Relaxed surfaces of MoMg7Sn8Sb16 (P-4)

Miller indices refer to the conventional cell with roughly a = 9.2 Å, c = 12.7 Å. A slab's termination, or an adsorbate's site, needn't be the most stable one. Unless it was free, the lattice is the bulk crystal's, which may come from another functional.

A (101) slab (14 Mg, 2 Mo, 32 Sb and 16 Sn atoms), relaxed in r2SCAN+rVV10 with the first 32 atoms held:
64
Lattice="9.1824 0 0 0 15.8481 0 0 0 26.8019" pbc="T T F"
Sb 0.039 10.52 10.886
Sb 0.022 2.581 11.039
Sb 2.311 6.56 11.038
Sb 4.571 2.605 11.097
Sb 6.871 6.528 11.082
Sb 4.618 10.512 11.084
Sb 2.312 14.481 11.096
Sb 6.87 14.506 11.061
Mg 2.261 3.942 11.991
Sn 6.916 3.884 12.028
Sn 0 7.843 11.984
Mg 4.591 7.868 12.001
Mg 2.325 11.831 11.96
Sn 6.921 11.849 11.979
Sn 0 15.792 12.001
Mg 4.591 15.811 12.015
Sb 2.145 3.995 14.833
Sb 4.564 7.871 14.8
Sb 2.279 11.803 14.774
Sb 6.904 11.779 14.807
Sb 9.161 15.75 14.809
Sb 4.611 15.812 14.812
Sb 7.037 3.95 14.897
Sb 9.143 7.686 14.873
Sn 2.266 1.263 15.714
Mo 0 5.208 15.743
Mg 0 13.113 15.73
Sn 4.591 13.132 15.743
Mg 6.921 1.247 15.781
Sn 4.591 5.232 15.761
Mg 6.857 9.131 15.758
Sn 2.261 9.155 15.769
Sb 0.288 5.659 6.686
Sb 3.125 1.342 6.969
Sb 4.789 13.415 7.042
Sb 4.855 5.416 7.112
Mg 0.965 3.128 7.524
Sb 2.387 9.423 7.715
Sb 7.216 9.384 7.655
Sb 0.217 13.143 7.753
Sn 2.425 6.482 8.191
Mo 0.179 10.642 8.233
Mg 7.286 6.437 8.254
Sn 4.843 10.907 8.313
Sn 2.638 14.691 8.308
Mg 7.028 14.726 8.309
Sn 5.095 2.888 8.372
Sb 7.835 1.762 8.462
Sb 0.037 4.919 18.291
Sb 7.106 1.069 18.549
Sb 2.246 1.301 18.539
Sb 7.081 9.148 18.543
Sb 8.983 12.988 18.513
Sb 4.74 5.204 18.594
Mg 2.317 6.534 18.626
Sb 2.189 9.258 18.59
Sb 4.676 13.198 18.564
Mg 4.679 10.439 18.819
Mg 2.157 14.361 18.775
Mg 4.766 2.43 18.853
Sn 7.082 6.522 19.537
Sn 0.006 2.475 19.892
Sn 6.929 14.391 19.935
Sn 9.178 10.525 19.974

A (100) slab (14 Mg, 2 Mo, 32 Sb and 16 Sn atoms), relaxed in r2SCAN+rVV10 with the first 40 atoms held:
64
Lattice="9.1824 0 0 0 12.9169 0 0 0 32.9948" pbc="T T F"
Sb 0.039 1.516 11.747
Sb 4.618 1.624 11.913
Mg 2.325 3.206 11.863
Sn 6.921 3.232 11.868
Sb 4.611 8.103 11.88
Sb 9.161 8.051 11.914
Sn 2.266 9.685 11.863
Mg 6.921 9.711 11.927
Mg 4.591 0 14.193
Sb 2.279 4.813 14.173
Sb 6.904 4.813 14.213
Mg 0 6.435 14.193
Sn 4.591 6.458 14.193
Sb 2.311 11.293 14.166
Sb 6.871 11.293 14.22
Sn 0 12.887 14.193
Sb 4.564 1.624 16.472
Sn 2.261 3.232 16.517
Mg 6.857 3.206 16.523
Sb 0.022 8.051 16.471
Sb 4.571 8.103 16.505
Mg 2.261 9.711 16.459
Sn 6.916 9.685 16.522
Sb 9.143 1.516 16.639
Sb 2.145 11.401 18.745
Mo 0 0 18.784
Sn 4.591 0.03 18.784
Sb 2.312 4.866 18.805
Sb 6.87 4.866 18.762
Sn 0 6.458 18.784
Mg 4.591 6.482 18.784
Sb 7.037 11.401 18.823
Sb 0.039 1.516 20.929
Mg 2.325 3.206 21.045
Sn 2.266 9.685 21.045
Sb 4.618 1.624 21.095
Sn 6.921 3.232 21.05
Sb 4.611 8.103 21.063
Sb 9.161 8.051 21.096
Mg 6.921 9.711 21.109
Sb 4.443 1.226 7.15
Sb 9.067 1.25 7.185
Mg 6.694 2.514 8.177
Sn 2.228 2.078 8.678
Sn 0.012 6.742 9.294
Mo 0.229 0.071 9.455
Sb 2.121 4.768 9.517
Sb 2.263 11.275 9.474
Sb 6.988 4.88 9.587
Sn 4.719 12.806 9.625
Sb 7.345 11.573 9.874
Mg 4.501 5.942 10.093
Mg 4.643 12.502 22.999
Sn 4.526 6.206 23.224
Mg 0.094 6.232 23.324
Sb 2.195 11.298 23.367
Sb 7.084 11.345 23.412
Sb 6.881 4.567 23.515
Sn 0.08 0.309 23.64
Sb 2.341 4.46 23.572
Mg 2.267 8.964 24.937
Sn 7.085 9.018 24.948
Sb 4.714 7.674 25.652
Sb 9.179 7.577 25.864

A (100) slab (14 Mg, 2 Mo, 32 Sb and 16 Sn atoms), relaxed in r2SCAN+rVV10 with the first 40 atoms held:
64
Lattice="9.1824 0 0 0 12.9169 0 0 0 32.9948" pbc="T T F"
Sb 0.039 1.516 11.747
Sb 4.618 1.624 11.913
Mg 2.325 3.206 11.863
Sn 6.921 3.232 11.868
Sb 4.611 8.103 11.88
Sb 9.161 8.051 11.914
Sn 2.266 9.685 11.863
Mg 6.921 9.711 11.927
Mg 4.591 0 14.193
Sb 2.279 4.813 14.173
Sb 6.904 4.813 14.213
Mg 0 6.435 14.193
Sn 4.591 6.458 14.193
Sb 2.311 11.293 14.166
Sb 6.871 11.293 14.22
Sn 0 12.887 14.193
Sb 4.564 1.624 16.472
Sn 2.261 3.232 16.517
Mg 6.857 3.206 16.523
Sb 0.022 8.051 16.471
Sb 4.571 8.103 16.505
Mg 2.261 9.711 16.459
Sn 6.916 9.685 16.522
Sb 9.143 1.516 16.639
Sb 2.145 11.401 18.745
Mo 0 0 18.784
Sn 4.591 0.03 18.784
Sb 2.312 4.866 18.805
Sb 6.87 4.866 18.762
Sn 0 6.458 18.784
Mg 4.591 6.482 18.784
Sb 7.037 11.401 18.823
Sb 0.039 1.516 20.929
Mg 2.325 3.206 21.045
Sn 2.266 9.685 21.045
Sb 4.618 1.624 21.095
Sn 6.921 3.232 21.05
Sb 4.611 8.103 21.063
Sb 9.161 8.051 21.096
Mg 6.921 9.711 21.109
Sb 4.423 1.255 7.148
Sb 9.06 1.267 7.174
Mg 6.69 2.527 8.164
Sn 2.197 2.101 8.664
Sn 0.002 6.751 9.291
Mo 0.209 0.076 9.45
Sb 2.109 4.781 9.524
Sb 2.256 11.316 9.504
Sb 6.984 4.884 9.589
Sn 4.724 12.828 9.613
Sb 7.33 11.566 9.857
Mg 4.497 5.946 10.092
Mg 4.643 12.502 22.994
Sn 4.526 6.219 23.236
Mg 9.164 6.291 23.39
Sb 2.194 11.305 23.362
Sb 7.077 11.339 23.414
Sb 2.258 4.579 23.491
Sb 6.846 4.562 23.519
Sn 0.071 0.303 23.636
Mg 2.252 8.988 24.953
Sn 7.064 9.031 24.98
Sb 4.689 7.689 25.662
Sb 9.171 7.64 25.93

A (102) slab (14 Mg, 2 Mo, 32 Sb and 16 Sn atoms), relaxed in r2SCAN+rVV10 with the first 32 atoms held:
64
Lattice="9.1824 0 0 0 22.4524 0 0 0 23.8804" pbc="T T F"
Sb 2.311 10.274 9.947
Sb 2.279 21.483 9.934
Sn 6.916 7.422 9.988
Mg 2.261 7.489 9.972
Sb 6.871 10.23 9.978
Mg 6.857 18.636 9.971
Sn 2.261 18.655 9.989
Sb 6.904 21.45 9.957
Sb 0.039 14.059 11.123
Sb 9.161 2.74 11.282
Sb 4.611 2.798 11.306
Sn 0 11.169 11.266
Mg 4.591 11.186 11.291
Sb 4.618 13.985 11.308
Mg 0 22.399 11.272
Sn 4.591 22.413 11.291
Sn 2.266 3.722 12.59
Mg 6.921 3.685 12.648
Mg 2.325 14.937 12.573
Sn 6.921 14.947 12.597
Sb 2.312 17.724 12.642
Sb 6.87 17.759 12.617
Sb 7.037 6.527 12.715
Sb 2.145 6.591 12.67
Mo 0 7.431 13.932
Sb 9.143 10.058 13.938
Sb 4.564 10.256 13.931
Sn 0 18.657 13.932
Sb 0.022 21.465 13.904
Sn 4.591 7.448 13.957
Mg 4.591 18.671 13.951
Sb 4.571 21.468 13.967
Sb 2.253 3.173 6.92
Sb 2.364 14.504 7.091
Sb 7.045 3.009 7.196
Sb 6.881 14.447 7.408
Sn 5.91 0.637 7.849
Mg 2.985 0.69 7.789
Mg 7.768 11.903 8.019
Sn 1.377 12.088 7.957
Sb 4.536 18.078 8.431
Mg 4.522 3.697 8.546
Sb 9.171 6.652 8.48
Mo 0.007 14.766 8.545
Sn 0.166 3.836 8.657
Sn 4.522 15.33 8.811
Sb 4.582 6.483 8.863
Sb 0.012 17.288 8.856
Mg 2.283 0.316 14.821
Mg 6.859 11.359 14.864
Sb 1.979 13.49 15.033
Sb 6.942 2.453 15.179
Sb 6.778 14.125 15.348
Sb 2.211 3.075 15.359
Sn 6.904 22.066 15.564
Sn 2.308 10.658 15.681
Sn 4.112 15.111 15.742
Mg 4.793 4.015 15.95
Mg 0.092 15.344 15.977
Sb 8.123 6.43 16.052
Sb 5.356 6.684 16.643
Sb 3.614 17.686 16.558
Sb 0.776 17.93 16.629
Sn 8.952 3.7 16.749

A (210) slab (42 Mg, 6 Mo, 96 Sb and 48 Sn atoms), relaxed in r2SCAN+rVV10 with the first 80 atoms held:
192
Lattice="20.5324 0 0 0 25.8338 0 0 0 26.9101" pbc="T T F"
Sb 5.031 11.401 11.285
Sb 5.031 24.318 11.285
Mg 10.266 0 11.402
Sb 5.16 4.866 11.407
Sb 15.372 4.866 11.396
Mg 0 6.435 11.402
Sn 10.266 6.458 11.402
Sn 0 12.887 11.402
Mg 10.266 12.917 11.402
Sb 5.16 17.783 11.407
Sb 15.372 17.783 11.396
Mg 0 19.352 11.402
Sn 10.266 19.375 11.402
Sn 0 25.804 11.402
Sb 15.502 11.401 11.519
Sb 15.502 24.318 11.519
Sb 8.239 1.624 12.446
Sn 3.091 3.232 12.385
Mg 13.364 3.206 12.386
Sb 18.484 8.051 12.402
Mg 3.038 9.711 12.411
Sn 13.39 9.685 12.439
Sb 8.239 14.541 12.446
Sn 3.091 16.149 12.385
Mg 13.364 16.123 12.386
Sb 18.484 20.968 12.402
Mg 3.038 22.628 12.411
Sn 13.39 22.602 12.439
Sb 18.362 1.516 12.531
Sb 8.207 8.103 12.454
Sb 18.362 14.433 12.531
Sb 8.207 21.02 12.454
Sb 1.001 4.813 13.449
Sb 11.31 11.293 13.429
Sb 1.001 17.73 13.449
Sb 11.31 24.21 13.429
Sn 6.16 0.03 13.455
Mo 16.426 0 13.455
Sb 11.318 4.813 13.461
Mg 6.16 6.482 13.455
Sn 16.426 6.458 13.455
Sb 1.009 11.293 13.481
Sn 6.16 12.947 13.455
Mo 16.426 12.917 13.455
Sb 11.318 17.73 13.461
Mg 6.16 19.399 13.455
Sn 16.426 19.375 13.455
Sb 1.009 24.21 13.481
Sb 14.49 1.516 14.379
Sb 14.49 14.433 14.379
Sb 4.08 1.624 14.465
Sn 9.229 3.232 14.525
Mg 19.488 3.206 14.524
Sb 4.113 8.103 14.456
Sb 14.367 8.051 14.508
Mg 9.282 9.711 14.499
Sn 19.462 9.685 14.471
Sb 4.08 14.541 14.465
Sn 9.229 16.149 14.525
Mg 19.488 16.123 14.524
Sb 4.113 21.02 14.456
Sb 14.367 20.968 14.508
Mg 9.282 22.628 14.499
Sn 19.462 22.602 14.471
Sb 17.35 11.401 15.391
Sb 17.35 24.318 15.391
Mg 2.053 0 15.508
Sb 7.16 4.866 15.503
Sb 17.479 4.866 15.514
Mg 12.319 6.435 15.508
Sn 2.053 6.458 15.508
Mg 2.053 12.917 15.508
Sn 12.319 12.887 15.508
Sb 7.16 17.783 15.503
Sb 17.479 17.783 15.514
Sn 2.053 19.375 15.508
Mg 12.319 19.352 15.508
Sn 12.319 25.804 15.508
Sb 7.289 11.401 15.625
Sb 7.289 24.318 15.625
Sn 8.602 0.469 7.24
Sb 3.679 17.233 7.393
Sb 14.368 17.254 7.486
Sb 4.446 10.776 7.578
Sb 3.665 24.333 7.776
Sn 11.72 16.165 7.883
Sb 17.859 7.079 8.028
Sb 16.398 21.723 8.036
Sb 5.833 21.327 8.109
Sn 1.161 22.423 8.078
Sb 16.02 1.341 8.161
Sb 5.676 8.221 8.23
Sb 16.068 15.122 8.219
Sn 19.044 20.76 8.198
Mg 17.201 24.613 8.163
Mg 7.895 19.586 8.414
Sb 5.046 14.995 8.581
Sb 6.285 1.267 8.76
Sn 10.182 2.497 8.833
Mg 1.298 16.739 8.776
Mg 1.468 4.354 8.958
Sn 1.919 10.833 9.023
Sb 19.739 11.646 8.978
Sb 19.389 18.047 9.127
Sb 9.148 5.076 9.151
Sb 8.813 11.646 9.161
Mg 14.835 19.534 9.232
Mg 11.849 23.393 9.167
Sb 19.247 4.93 9.284
Sb 9.507 17.605 9.303
Sn 4.112 19.329 9.314
Sb 19.687 24.089 9.349
Sb 9.217 24.303 9.257
Sn 14 25.466 9.258
Sn 3.679 6.339 9.361
Mo 3.951 12.753 9.356
Mo 4.127 0.199 9.499
Mg 15.547 6.971 9.615
Mg 10.722 9.838 9.635
Mg 19.013 9.013 9.744
Sb 1.986 1.744 10.181
Sn 17.287 3.008 10.28
Sb 12.597 7.946 10.318
Sb 1.819 8.294 10.34
Sn 7.141 9.667 10.297
Sn 14.647 13.77 10.253
Sb 2.069 14.453 10.294
Sb 12.069 14.649 10.253
Mg 7.181 16.106 10.33
Sb 12.477 20.912 10.291
Sn 7.159 22.612 10.301
Sb 12.324 1.663 10.361
Mg 7.235 3.35 10.445
Sn 17.542 16.287 10.402
Sb 2.053 20.952 10.376
Mg 17.521 22.627 10.506
Mg 15.33 9.71 16.404
Sn 15.31 3.37 16.508
Sb 10.266 8.035 16.535
Sb 20.527 14.58 16.549
Mg 5.084 16.266 16.465
Sb 10.25 1.536 16.616
Mg 5.138 3.189 16.58
Sb 20.375 7.996 16.619
Sn 5.16 9.696 16.609
Sn 15.565 15.925 16.63
Sb 20.255 20.863 16.593
Sb 10.5 21.211 16.57
Sn 5.178 22.584 16.613
Sn 18.205 0.853 16.657
Sb 0.251 1.732 16.657
Sb 10.334 14.661 16.729
Mg 13.838 21.93 17.166
Mg 17.304 19.888 17.295
Mg 1.598 22.755 17.275
Mo 8.192 13.116 17.411
Sn 8.64 19.256 17.55
Sb 2.812 4.688 17.607
Sn 8.207 6.412 17.596
Sb 13.164 11.172 17.561
Sb 13.604 17.847 17.626
Mo 8.369 25.67 17.555
Mg 18.017 6.617 17.678
Mg 0.47 10.476 17.743
Sb 3.103 11.386 17.653
Sn 18.852 12.549 17.652
Sb 3.506 24.563 17.75
Sb 13.463 5.13 17.783
Sb 3.172 17.993 17.759
Sn 10.401 23.75 17.887
Sb 13.112 24.563 17.932
Mg 10.852 17.271 17.952
Mg 11.022 3.823 18.134
Sb 6.035 14.184 18.15
Sn 2.137 15.414 18.077
Sb 7.273 2.078 18.329
Mg 4.425 6.669 18.496
Sb 16.784 2.205 18.691
Sn 13.808 7.843 18.712
Mg 15.651 11.696 18.747
Sb 16.832 14.257 18.749
Sb 6.644 21.138 18.68
Sb 6.486 8.41 18.801
Sn 11.158 9.506 18.832
Sb 16.453 8.806 18.874
Sb 14.993 19.996 18.882
Sn 0.6 3.248 19.027
Sb 8.654 11.416 19.134
Sb 7.873 23.693 19.332
Sb 18.484 4.337 19.424
Sb 8.64 4.316 19.517
Sn 3.717 13.386 19.67

A (120) slab (42 Mg, 6 Mo, 96 Sb and 48 Sn atoms), relaxed in r2SCAN+rVV10 with the first 80 atoms held:
192
Lattice="20.5324 0 0 0 25.8338 0 0 0 26.9487" pbc="T T F"
Sb 15.432 11.401 11.269
Sb 15.432 24.318 11.269
Mg 10.266 0 11.421
Sb 5.121 4.866 11.396
Sb 15.411 4.866 11.446
Mg 0 6.435 11.421
Sn 10.266 6.458 11.421
Sn 0 12.887 11.421
Mg 10.266 12.917 11.421
Sb 5.121 17.783 11.396
Sb 15.411 17.783 11.446
Mg 0 19.352 11.421
Sn 10.266 19.375 11.421
Sn 0 25.804 11.421
Sb 5.101 11.401 11.573
Sb 5.101 24.318 11.573
Sb 12.317 1.624 12.416
Sb 12.343 8.103 12.437
Sn 17.435 9.685 12.406
Sb 12.317 14.541 12.416
Sb 12.343 21.02 12.437
Sn 17.435 22.602 12.406
Sb 2.205 1.516 12.48
Sn 7.145 3.232 12.465
Mg 17.408 3.206 12.459
Sb 2.029 8.051 12.46
Mg 7.198 9.711 12.492
Sb 2.205 14.433 12.48
Sn 7.145 16.149 12.465
Mg 17.408 16.123 12.459
Sb 2.029 20.968 12.46
Mg 7.198 22.628 12.492
Mo 4.106 0 13.474
Sn 14.373 0.03 13.474
Sb 9.25 4.813 13.498
Sb 19.495 4.813 13.45
Sn 4.106 6.458 13.474
Mg 14.373 6.482 13.474
Sb 9.271 11.293 13.472
Sb 19.474 11.293 13.476
Mo 4.106 12.917 13.474
Sn 14.373 12.947 13.474
Sb 9.25 17.73 13.498
Sb 19.495 17.73 13.45
Sn 4.106 19.375 13.474
Mg 14.373 19.399 13.474
Sb 9.271 24.21 13.472
Sb 19.474 24.21 13.476
Sb 6.008 1.516 14.469
Sb 16.428 1.624 14.532
Sn 1.068 3.232 14.483
Mg 11.337 3.206 14.49
Sb 6.184 8.051 14.489
Sb 16.402 8.103 14.511
Mg 1.015 9.711 14.457
Sn 11.31 9.685 14.542
Sb 6.008 14.433 14.469
Sb 16.428 14.541 14.532
Sn 1.068 16.149 14.483
Mg 11.337 16.123 14.49
Sb 6.184 20.968 14.489
Sb 16.402 21.02 14.511
Mg 1.015 22.628 14.457
Sn 11.31 22.602 14.542
Sb 3.112 11.401 15.375
Sb 3.112 24.318 15.375
Mg 18.479 0 15.528
Sb 13.334 4.866 15.503
Mg 8.213 6.435 15.528
Sn 18.479 6.458 15.528
Sn 8.213 12.887 15.528
Mg 18.479 12.917 15.528
Sb 13.334 17.783 15.503
Mg 8.213 19.352 15.528
Sn 18.479 19.375 15.528
Sn 8.213 25.804 15.528
Sb 3.092 4.866 15.552
Sb 3.092 17.783 15.552
Sb 13.314 11.401 15.68
Sb 13.314 24.318 15.68
Sn 13.368 25.196 7.342
Sb 5.67 17.132 7.383
Sb 16.986 17.199 7.39
Sb 17.84 12.39 7.478
Sb 16.177 23.917 7.636
Sb 4.573 14.542 7.974
Sn 19.395 15.526 7.988
Sb 4.407 1.569 8.072
Sb 14.594 21.174 8.105
Sb 15.178 15.089 8.212
Sb 4.209 21.208 8.174
Sn 8.863 23.237 8.244
Sb 13.644 7.363 8.292
Sb 3.131 7.563 8.313
Sb 14.601 1.637 8.543
Sn 3.345 18.572 8.465
Sb 11.28 11.66 9.039
Mg 8.24 17.12 8.99
Sb 11.8 5.368 9.136
Sn 16.281 6.226 9.097
Mg 19.144 10.398 9.124
Sn 6.394 25.68 9.131
Sb 1.463 5.286 9.172
Sn 8.73 10.758 9.195
Sb 1.161 11.59 9.197
Sb 11.248 17.855 9.198
Sb 0.988 24.236 9.241
Sn 19.176 4.573 9.282
Sn 16.514 19.378 9.269
Sb 11.322 24.339 9.26
Mo 16.414 0.009 9.367
Mo 16.5 13.121 9.449
Sb 1.007 17.351 9.442
Mg 18.618 23.833 9.377
Sn 6.404 12.95 9.511
Mg 6.146 19.646 9.548
Mg 9.426 4.007 9.571
Mg 5.549 7.05 9.709
Mg 3.17 0.049 9.977
Mg 13.411 19.514 10.032
Sb 18.476 1.497 10.14
Mg 3.245 3.21 10.113
Mg 12.994 9.626 10.114
Sb 8.123 8.148 10.24
Mg 3.304 15.772 10.225
Sb 18.616 21.086 10.247
Sb 18.3 7.995 10.311
Sn 2.932 9.658 10.328
Sn 13.391 16.1 10.301
Sb 8.361 21.153 10.265
Mg 13.318 22.657 10.265
Sb 8.264 1.69 10.406
Sb 8.402 14.719 10.412
Sn 3.025 22.533 10.382
Sn 13.371 3.32 10.464
Sb 18.443 14.562 10.497
Sb 10.302 1.645 16.452
Sb 20.343 1.802 16.537
Sb 20.482 14.607 16.543
Sn 15.375 16.237 16.485
Sn 15.354 3.183 16.648
Sn 5.188 9.617 16.567
Sb 10.446 20.912 16.638
Sn 5.281 22.575 16.621
Mg 4.909 2.855 16.723
Sb 10.129 8.17 16.701
Sb 20.384 8.236 16.684
Mg 15.427 9.74 16.683
Sb 0.09 21.065 16.709
Sb 10.269 14.414 16.809
Mg 4.968 16.127 16.835
Mg 15.751 22.543 16.834
Mg 15.334 6.597 16.917
Mg 5.043 12.966 16.972
Mg 2.664 19.966 17.24
Sn 1.809 0.033 17.437
Mg 2.067 6.729 17.401
Mg 19.32 16.924 17.378
Mo 12.245 0.204 17.5
Sb 7.206 4.434 17.507
Mg 10.128 10.916 17.572
Mo 12.332 12.926 17.581
Sn 12.231 6.461 17.68
Sb 7.224 11.32 17.708
Sb 17.423 11.422 17.689
Sn 9.569 17.49 17.667
Sb 17.497 4.938 17.751
Sn 1.819 12.764 17.817
Sb 6.75 18.203 17.777
Sb 16.945 18.285 17.813
Mg 9.601 23.315 17.825
Sn 20.015 23.675 17.754
Sb 7.052 24.507 17.751
Sn 12.464 19.142 17.852
Sb 17.465 24.577 17.91
Mg 20.505 4.203 17.959
Sb 14.144 14.554 18.406
Sn 4.868 5.655 18.484
Sb 5.082 20.48 18.636
Sb 13.567 2.172 18.737
Sn 19.883 10.32 18.705
Sb 15.101 20.28 18.657
Sb 4.004 8.291 18.775
Sb 14.151 8.257 18.844
Sb 3.806 14.486 18.877
Sb 3.64 1.625 18.974
Sn 9.35 2.61 18.961
Sb 12.568 11 19.313
Sb 10.906 25.307 19.471
Sb 2.543 4.215 19.566
Sb 11.76 4.282 19.559
Sn 15.377 12.279 19.607
